Relaxed crystal structures

Ba2YSb3Te8 (P21/m), relaxed in r2SCAN+rVV10:
{"group": "P2_1/m", "cell": {"a": 13.775, "b": 4.443, "c": 16.229, "beta": 90.8}, "sites": [["Ba", "2e", 0.7646, 0.25, 0.6759], ["Ba", "2e", 0.2622, 0.25, 0.8248], ["Y", "2e", 0.44, 0.25, 0.6067], ["Sb", "2e", 0.9382, 0.25, 0.8944], ["Sb", "2e", 0.4291, 0.25, 0.0959], ["Sb", "2e", 0.9266, 0.25, 0.403], ["Te", "2e", 0.2049, 0.25, 0.1526], ["Te", "2e", 0.6995, 0.25, 0.34], ["Te", "2e", 0.1251, 0.25, 0.4661], ["Te", "2e", 0.6269, 0.25, 0.0337], ["Te", "2e", 0.5293, 0.25, 0.7845], ["Te", "2e", 0.03, 0.25, 0.716], ["Te", "2e", 0.406, 0.25, 0.4209], ["Te", "2e", 0.9058, 0.25, 0.0746]]}

GeTe (P213), relaxed in r2SCAN+rVV10:
{"group": "P2_13", "cell": {"a": 11.924}, "sites": [["Ge", "4a", 0.009, 0.009, 0.009], ["Ge", "4a", 0.4905, 0.4905, 0.4905], ["Ge", "12b", 0.0052, 0.261, 0.2499], ["Ge", "12b", 0.0054, 0.2598, 0.7501], ["Te", "4a", 0.2495, 0.2495, 0.2495], ["Te", "4a", 0.7508, 0.7508, 0.7508], ["Te", "12b", 0.2494, 1.0013, 0.9991], ["Te", "12b", 0.7496, -0.0017, 0.9995]]}

Sr2YSb3Te8 (C2/m), relaxed in r2SCAN+rVV10:
{"group": "C2/m", "cell": {"a": 15.078, "b": 8.871, "c": 9.201, "beta": 123.62}, "sites": [["Y", "2a", 0, 0, 0], ["Sb", "2b", 0, 0.5, 0], ["Sb", "4e", 0.25, 0.25, 0], ["Sr", "4f", 0.25, 0.25, 0.5], ["Te", "4i", 0.2482, 0, 0.2299], ["Te", "4i", 0.7474, 0, 0.2306], ["Te", "8j", 0.9921, 0.2499, 0.2271]]}

Y2HfGeTe6 (C2/m), relaxed in r2SCAN+rVV10:
{"group": "C2/m", "cell": {"a": 7.27, "b": 12.77, "c": 7.372, "beta": 108.62}, "sites": [["Hf", "2b", 0, 0.5, 0], ["Y", "4g", 0, 0.1653, 0], ["Ge", "2c", 0, 0, 0.5], ["Te", "4i", 0.2612, 0, 0.2533], ["Te", "8j", 0.2376, 0.3426, 0.2521]]}

Pb2Y3SbTe8 (C2/m), relaxed in r2SCAN+rVV10:
{"group": "C2/m", "cell": {"a": 15.168, "b": 8.825, "c": 9.049, "beta": 124.83}, "sites": [["Y", "2a", 0, 0, 0], ["Sb", "2b", 0, 0.5, 0], ["Y", "4e", 0.25, 0.25, 0], ["Pb", "4f", 0.25, 0.25, 0.5], ["Te", "4i", 0.251, 0, 0.2406], ["Te", "4i", 0.7486, 0, 0.2363], ["Te", "8j", 0.9934, 0.2505, 0.2331]]}

Y3Sn2SbTe8 (C2/m), relaxed in r2SCAN+rVV10:
{"group": "C2/m", "cell": {"a": 15.119, "b": 8.754, "c": 8.952, "beta": 125.28}, "sites": [["Y", "2a", 0, 0, 0], ["Sb", "2b", 0, 0.5, 0], ["Y", "4e", 0.25, 0.25, 0], ["Sn", "4f", 0.25, 0.25, 0.5], ["Te", "4i", 0.2529, 0, 0.2478], ["Te", "4i", 0.7509, 0, 0.2439], ["Te", "8j", 0.9958, 0.2502, 0.2386]]}

Sc3Ge2SbTe8 (C2/m), relaxed in r2SCAN:
{"group": "C2/m", "cell": {"a": 14.493, "b": 8.428, "c": 8.517, "beta": 125.49}, "sites": [["Sc", "2a", 0, 0, 0], ["Sb", "2b", 0, 0.5, 0], ["Sc", "4e", 0.25, 0.25, 0], ["Ge", "4f", 0.25, 0.25, 0.5], ["Te", "4i", 0.2512, 0, 0.2497], ["Te", "4i", 0.7569, 0, 0.2515], ["Te", "8j", 0.9962, 0.242, 0.2439]]}

Sc3Ge2SbTe8 (Cm), relaxed in r2SCAN+rVV10:
{"group": "Cm", "cell": {"a": 14.418, "b": 8.383, "c": 8.454, "beta": 125.41}, "sites": [["Sc", "2a", 0, 0, 0], ["Sc", "4b", 0.247, 0.2492, 0.9994], ["Ge", "4b", 0.2424, 0.2513, 0.4949], ["Sb", "2a", 0.4979, 0, 0.9945], ["Te", "2a", 0.24, 0, 0.7466], ["Te", "2a", 0.2518, 0, 0.2527], ["Te", "2a", 0.7478, 0, 0.7511], ["Te", "2a", 0.7562, 0, 0.2531], ["Te", "4b", 0.0019, 0.2415, 0.7514], ["Te", "4b", 0.4948, 0.2581, 0.2456]]}
